Relaxed structures: P-3m1 MgCl2(0001) on R-3m KPrO2(0001)

2 cells of MgCl2(0001) on 2 of KPrO2(0001), with [11-20] along [11-20]; the film is strained by +0.9% and +0.9% in the plane and −0.4% along its normal. The learned potential PET-MAD placed the film on the substrate, for up to three pairs of terminations. DFT then relaxed up to 6 Å on each side of the interface, with the rest of the substrate held and the rest of the film rigid, and the same atoms of each slab alone.

The interface (16 Cl, 6 K, 8 Mg, 12 O and 6 Pr atoms), relaxed in r2SCAN+rVV10:
48
Lattice="-1.8235 3.1584 0 -5.4706 -3.1584 0 0 0 56" pbc="T T F"
K -3.82 -0.102 7.558
O -1.935 -1.116 9.137
O -5.415 -1.019 9.333
Pr -1.823 1.057 10.29
Pr -3.662 -2.111 10.548
O -0.063 -0.036 11.619
O -3.607 0.025 11.705
K -5.471 -1.053 13.531
K -1.823 -1.053 13.531
O -3.647 -2.106 15.419
O -1.823 1.053 15.419
Pr -3.647 0 16.634
Pr 0 0 16.634
O -5.471 -1.053 17.849
O -1.823 -1.053 17.849
K -3.647 -2.106 19.737
K -1.823 1.053 19.737
O -3.7 -0.033 21.578
O -7.235 0.032 21.669
Pr -3.64 2.107 22.715
Pr -5.489 -1.066 22.961
O -1.898 1.007 23.948
O -5.361 1.114 24.13
K -3.503 0.079 25.636
Cl -3.555 -2.04 28.373
Cl -1.738 1.116 28.377
Mg -5.388 -0.992 29.73
Mg -1.73 -0.986 29.744
Cl -5.378 -3.092 31.097
Cl -3.564 0.061 31.096
Cl -3.57 -2.05 34.184
Cl -1.747 1.108 34.184
Mg -5.394 -0.998 35.539
Mg -1.747 -0.998 35.539
Cl -5.394 -3.103 36.892
Cl -3.57 0.055 36.892
Cl -3.57 -2.05 40.008
Cl -1.747 1.108 40.008
Mg -5.394 -0.998 41.363
Mg -1.747 -0.998 41.363
Cl -5.394 -3.103 42.716
Cl -3.57 0.055 42.716
Cl -3.567 -2.046 45.806
Cl -1.743 1.113 45.806
Mg -5.39 -0.991 47.159
Mg -1.743 -0.991 47.159
Cl -5.392 -3.099 48.525
Cl -3.569 0.06 48.525

The strained slab of P-3m1 MgCl2(0001) alone (16 Cl and 8 Mg atoms), relaxed in r2SCAN+rVV10:
24
Lattice="-1.8235 3.1584 0 -5.4706 -3.1584 0 0 0 33.6" pbc="T T F"
Cl -3.582 -2.05 6.731
Cl -1.759 1.107 6.731
Mg -5.406 -0.996 8.094
Mg -1.759 -0.996 8.095
Cl -5.405 -3.104 9.447
Cl -3.581 0.054 9.447
Cl -3.574 -2.058 12.529
Cl -1.751 1.101 12.529
Mg -5.398 -1.005 13.884
Mg -1.751 -1.005 13.884
Cl -5.398 -3.11 15.237
Cl -3.574 0.048 15.237
Cl -3.574 -2.058 18.353
Cl -1.751 1.101 18.353
Mg -5.398 -1.005 19.708
Mg -1.751 -1.005 19.708
Cl -5.398 -3.11 21.061
Cl -3.574 0.048 21.061
Cl -3.571 -2.053 24.151
Cl -1.747 1.105 24.151
Mg -5.394 -0.999 25.504
Mg -1.747 -0.999 25.504
Cl -5.396 -3.106 26.869
Cl -3.573 0.053 26.869
